Relaxed structures: R-3m Sb(0001) on P63/mmc Ho(0001)

9 cells of Sb(0001) on 13 of Ho(0001), with [11-20] along [7-5-20]; the film is strained by −0.2% and −0.2% in the plane and +0.3% along its normal. The learned potential PET-MAD placed the film on the substrate, for up to three pairs of terminations. DFT then relaxed up to 6 Å on each side of the interface, with the rest of the substrate held and the rest of the film rigid, and the same atoms of each slab alone.

The interface (Ho65Sb72), relaxed in r2SCAN+rVV10:
137
Lattice="-3.5947 12.4524 0 -8.9868 -9.3393 0 0 0 40.32" pbc="T T F"
Ho -8.986 -5.202 6.917
Ho -5.392 -5.202 6.917
Ho -10.784 -2.088 6.917
Ho -7.189 -2.088 6.917
Ho -3.594 -2.088 6.917
Ho -8.986 1.025 6.917
Ho -5.392 1.025 6.917
Ho -1.797 1.025 6.917
Ho -10.784 4.138 6.917
Ho -7.189 4.138 6.917
Ho -3.594 4.138 6.917
Ho -5.392 7.251 6.917
Ho -3.594 10.364 6.917
Ho -8.986 -7.267 9.674
Ho -7.189 -4.154 9.674
Ho -8.986 -1.041 9.674
Ho -5.391 -1.041 9.674
Ho -1.797 -1.041 9.674
Ho -10.784 2.072 9.674
Ho -7.189 2.072 9.674
Ho -3.594 2.073 9.674
Ho -8.986 5.186 9.674
Ho -5.391 5.186 9.674
Ho -1.797 5.186 9.674
Ho -7.189 8.299 9.674
Ho -3.594 8.299 9.674
Ho -8.987 -5.189 12.547
Ho -5.392 -5.189 12.547
Ho -10.784 -2.075 12.547
Ho -7.189 -2.075 12.547
Ho -3.595 -2.075 12.547
Ho -8.987 1.038 12.547
Ho -5.392 1.038 12.547
Ho -1.797 1.038 12.547
Ho -10.784 4.151 12.547
Ho -7.189 4.151 12.547
Ho -3.595 4.151 12.547
Ho -5.392 7.264 12.547
Ho -3.595 10.377 12.547
Ho -8.896 -7.348 15.137
Ho -1.754 -1.055 15.142
Ho -3.612 8.255 15.149
Ho -7.137 -4.007 15.168
Ho -1.9 5.143 15.179
Ho -7.194 8.34 15.164
Ho -5.362 5.131 15.349
Ho -5.457 -1.014 15.387
Ho -10.735 2.15 15.389
Ho -7.181 2.071 15.463
Ho -9.08 -1.041 15.552
Ho -3.542 2.016 15.582
Ho -8.954 5.277 15.553
Ho -8.921 -5.211 17.422
Ho -3.303 -1.958 17.8
Ho -5.618 7.424 17.813
Ho -3.603 10.066 17.775
Ho -5.409 -4.632 18.007
Ho -1.255 0.774 17.962
Ho -2.232 6.934 18.002
Ho -6.889 4.299 18.429
Ho -5.315 0.709 18.512
Ho -9.234 1.171 18.491
Ho -7.904 -2.308 18.801
Ho -10.534 4.894 18.827
Ho -2.904 3.582 18.874
Sb -5.259 -2.092 20.049
Sb -11.725 2.5 19.98
Sb -4.498 5.743 20.026
Sb -8.887 -5.203 20.312
Sb -7.149 2.09 20.547
Sb -5.322 9.327 20.502
Sb -10.168 -1.062 20.588
Sb -2.859 0.956 20.588
Sb -8.285 6.245 20.581
Sb -7.099 -7.026 21.968
Sb -8.242 -2.727 21.966
Sb -2.364 3.489 22.002
Sb -4.058 -3.739 22.139
Sb -5.266 0.306 22.088
Sb -9.536 1.403 22.098
Sb -6.483 4.538 22.115
Sb -3.615 7.606 22.131
Sb -1.05 -0.8 22.152
Sb -6.504 -4.544 24.108
Sb -7.748 -0.356 24.071
Sb -0.523 1.721 24.096
Sb -4.681 2.711 24.076
Sb -8.877 3.806 24.086
Sb -1.69 5.856 24.087
Sb -3.517 -1.424 24.152
Sb -5.893 6.905 24.166
Sb -2.926 9.999 24.166
Sb -8.893 -5.207 25.688
Sb -5.898 -2.094 25.688
Sb -10.091 -1.056 25.688
Sb -2.902 1.02 25.688
Sb -7.096 2.057 25.688
Sb -11.29 3.095 25.688
Sb -4.1 5.17 25.688
Sb -8.294 6.208 25.688
Sb -5.298 9.321 25.688
Sb -7.096 -6.936 27.956
Sb -4.1 -3.823 27.956
Sb -8.294 -2.785 27.956
Sb -1.105 -0.71 27.956
Sb -5.298 0.328 27.956
Sb -9.492 1.365 27.956
Sb -2.303 3.441 27.956
Sb -6.497 4.478 27.956
Sb -3.501 7.592 27.956
Sb -6.492 -4.512 29.45
Sb -3.497 -1.399 29.45
Sb -7.691 -0.362 29.45
Sb -0.501 1.714 29.45
Sb -4.695 2.751 29.45
Sb -8.889 3.789 29.45
Sb -1.699 5.865 29.45
Sb -5.893 6.902 29.45
Sb -2.898 10.015 29.45
Sb -8.893 -5.202 31.776
Sb -5.897 -2.089 31.776
Sb -10.091 -1.052 31.776
Sb -2.901 1.024 31.776
Sb -7.095 2.061 31.776
Sb -11.289 3.099 31.776
Sb -4.099 5.175 31.776
Sb -8.293 6.212 31.776
Sb -5.298 9.325 31.776
Sb -7.096 -6.932 33.279
Sb -4.101 -3.819 33.279
Sb -8.295 -2.781 33.279
Sb -1.105 -0.706 33.279
Sb -5.299 0.332 33.279
Sb -9.493 1.37 33.279
Sb -2.304 3.445 33.279
Sb -6.497 4.483 33.279
Sb -3.502 7.596 33.279

The strained slab of R-3m Sb(0001) alone (Sb72), relaxed in r2SCAN+rVV10:
72
Lattice="-3.5947 12.4524 0 -8.9868 -9.3393 0 0 0 26.88" pbc="T T F"
Sb -8.882 -5.194 6.965
Sb -5.886 -2.082 6.965
Sb -10.081 -1.044 6.966
Sb -2.891 1.032 6.965
Sb -7.085 2.069 6.965
Sb -11.278 3.107 6.965
Sb -4.09 5.182 6.965
Sb -8.283 6.22 6.965
Sb -5.287 9.333 6.964
Sb -7.083 -6.922 8.487
Sb -4.088 -3.809 8.486
Sb -8.282 -2.77 8.487
Sb -1.093 -0.695 8.486
Sb -5.287 0.343 8.487
Sb -9.48 1.38 8.487
Sb -2.291 3.456 8.487
Sb -6.485 4.493 8.487
Sb -3.49 7.607 8.486
Sb -9.483 -7.616 10.805
Sb -6.487 -4.503 10.804
Sb -10.681 -3.465 10.805
Sb -3.492 -1.389 10.805
Sb -7.686 -0.352 10.805
Sb -11.879 0.686 10.805
Sb -4.69 2.761 10.805
Sb -8.884 3.799 10.805
Sb -5.888 6.912 10.805
Sb -8.882 -5.189 12.314
Sb -5.887 -2.076 12.314
Sb -10.081 -1.039 12.314
Sb -2.891 1.037 12.314
Sb -7.085 2.074 12.314
Sb -11.279 3.112 12.314
Sb -4.089 5.188 12.314
Sb -8.283 6.225 12.314
Sb -5.288 9.338 12.314
Sb -7.085 -6.919 14.583
Sb -4.089 -3.806 14.583
Sb -8.283 -2.768 14.583
Sb -1.094 -0.693 14.583
Sb -5.288 0.345 14.583
Sb -9.482 1.383 14.583
Sb -2.292 3.458 14.583
Sb -6.486 4.496 14.583
Sb -3.49 7.609 14.583
Sb -9.477 -7.608 16.076
Sb -6.481 -4.495 16.076
Sb -10.675 -3.458 16.076
Sb -3.486 -1.382 16.076
Sb -7.68 -0.344 16.076
Sb -11.873 0.693 16.076
Sb -4.684 2.769 16.076
Sb -8.878 3.806 16.076
Sb -5.882 6.919 16.076
Sb -8.882 -5.185 18.403
Sb -5.886 -2.072 18.403
Sb -10.08 -1.034 18.403
Sb -2.89 1.041 18.403
Sb -7.084 2.079 18.403
Sb -11.278 3.116 18.403
Sb -4.089 5.192 18.403
Sb -8.283 6.23 18.403
Sb -5.287 9.343 18.403
Sb -7.086 -6.915 19.905
Sb -4.09 -3.801 19.905
Sb -8.284 -2.764 19.905
Sb -1.095 -0.688 19.905
Sb -5.288 0.349 19.905
Sb -9.482 1.387 19.905
Sb -2.293 3.462 19.905
Sb -6.487 4.5 19.905
Sb -3.491 7.613 19.905
